Relaxed structures: CdSe/Cd0.25Mg0.75Te on CdSe0.5Te0.5(001)

Each layer is strained to the substrate's lattice, and an alloy is one quasirandom cell.

Bulk Cd0.25Mg0.75Te, strained in its (001) plane (4 Cd, 12 Mg and 16 Te atoms), relaxed in r2SCAN+rVV10:
32
Lattice="8.9407 0 0 0 8.9407 0 0 0 13.3287" pbc="T T T"
Cd 8.933 0.009 0.83
Mg 4.489 4.485 0.811
Mg 4.487 8.925 0.808
Mg 0.015 4.493 0.855
Te 2.271 0.005 2.482
Te 6.67 0 2.518
Te 2.259 4.478 2.473
Te 6.708 4.475 2.486
Mg 6.686 2.252 4.144
Mg 6.685 6.693 4.146
Cd 2.235 2.243 4.194
Cd 2.23 6.712 4.196
Te 8.891 2.212 5.843
Te 8.887 6.697 5.844
Te 4.507 2.255 5.867
Te 4.503 6.723 5.865
Mg 4.488 0.02 7.518
Mg 4.489 4.491 7.517
Mg 8.922 4.452 7.478
Mg 8.922 8.923 7.511
Te 2.226 4.49 9.123
Te 2.233 8.91 9.14
Te 6.715 4.463 9.174
Te 6.708 8.916 9.187
Cd 2.221 2.234 10.826
Mg 6.684 2.219 10.809
Mg 2.254 6.69 10.809
Mg 6.726 6.683 10.848
Te 4.489 2.234 12.508
Te 8.893 2.282 12.496
Te 0.027 6.682 12.477
Te 4.477 6.703 12.476

A superlattice of the two layers (31 Cd, 17 Mg, 24 Se and 24 Te atoms), relaxed in r2SCAN:
96
Lattice="8.9407 0 0 0 8.9407 0 0 0 37.3466" pbc="T T T"
Cd -0.001 0.002 0.692
Cd 4.475 0 0.698
Cd -0.001 4.469 0.694
Cd 4.473 4.469 0.703
Se 2.234 0.001 2.156
Se 6.709 0.001 2.172
Se 2.232 4.471 2.159
Se 6.709 4.471 2.174
Cd 2.234 2.235 3.615
Cd 6.706 2.236 3.625
Cd 2.234 6.707 3.614
Cd 6.706 6.707 3.624
Se 0.003 2.236 5.074
Se 4.467 2.236 5.072
Se 0.003 6.706 5.073
Se 4.467 6.706 5.071
Cd 0.001 0 6.524
Cd 4.469 0 6.524
Cd 0.001 4.471 6.525
Cd 4.469 4.471 6.525
Se 2.235 0 7.979
Se 6.705 0 7.977
Se 2.235 4.471 7.982
Se 6.705 4.471 7.979
Cd 2.234 2.234 9.432
Cd 6.707 2.235 9.431
Cd 2.234 6.707 9.432
Cd 6.707 6.707 9.432
Se 0 2.234 10.888
Se 4.47 2.232 10.883
Se 0 6.708 10.888
Se 4.47 6.71 10.883
Cd 0.001 0.001 12.344
Cd 4.469 0.001 12.341
Cd 0.001 4.471 12.337
Cd 4.469 4.471 12.327
Se 2.237 0.002 13.803
Se 6.704 0.002 13.798
Se 2.241 4.471 13.788
Se 6.7 4.471 13.781
Cd 6.696 2.242 15.245
Cd 2.24 6.702 15.249
Cd 6.699 6.701 15.241
Cd 2.242 2.241 15.253
Se 4.473 2.239 16.735
Se 8.936 2.286 16.698
Se 4.473 6.702 16.731
Se 8.936 6.666 16.699
Mg 4.486 8.938 18.046
Cd 8.929 0.009 18.118
Mg 4.486 4.472 18.063
Mg 8.934 4.478 18.078
Te 2.287 0.002 19.723
Te 2.242 4.471 19.687
Te 6.706 4.468 19.724
Te 6.653 0.001 19.767
Cd 2.239 2.249 21.416
Mg 6.698 2.249 21.383
Cd 2.236 6.696 21.415
Mg 6.696 6.691 21.377
Te 4.511 2.247 23.089
Te 8.9 2.229 23.075
Te 4.511 6.709 23.083
Te 8.896 6.7 23.07
Mg 4.483 0.007 24.72
Mg 4.483 4.481 24.727
Mg 8.929 4.465 24.711
Mg 8.93 8.933 24.717
Te 2.232 4.505 26.343
Te 2.235 8.908 26.346
Te 6.708 4.47 26.38
Te 6.707 8.932 26.384
Cd 2.231 2.237 28.028
Mg 6.691 2.231 28.012
Mg 2.244 6.704 28.029
Mg 6.708 6.698 28.033
Te 4.501 2.235 29.71
Te 8.895 2.277 29.689
Te 0.004 6.675 29.665
Te 4.475 6.702 29.682
Cd 8.926 0.001 31.347
Mg 4.489 4.477 31.34
Mg 4.487 8.93 31.331
Mg 8.936 4.485 31.361
Te 2.269 0 32.988
Te 2.246 4.472 32.966
Te 6.706 4.473 33.014
Te 6.667 8.936 33.043
Cd 2.236 2.243 34.689
Mg 6.701 2.244 34.661
Cd 2.232 6.702 34.691
Mg 6.699 6.695 34.668
Te 4.506 2.238 36.344
Te 8.904 2.238 36.335
Te 4.502 6.702 36.347
Te 8.902 6.705 36.34
